Relaxed crystal structures

BaMn2F6 (C2/m), relaxed in r2SCAN+U:
{"group": "C2/m", "cell": {"a": 10.702, "b": 4.222, "c": 7.832, "beta": 118.79}, "sites": [["Ba", "2a", 0, 0, 0], ["Mn", "4i", 0.8263, 0, 0.4074], ["F", "4i", 0.9839, 0, 0.322], ["F", "4i", 0.6619, 0, 0.1264], ["F", "4i", 0.2786, 0, 0.4113]]}

MnF3 (P6/m), relaxed in HSE06:
{"group": "P6/m", "cell": {"a": 7.569, "c": 3.809}, "sites": [["Mn", "3f", 0.5, 0, 0], ["F", "3g", 0.5, 0, 0.5], ["F", "6j", 0.1926, 0.4248, 0]]}
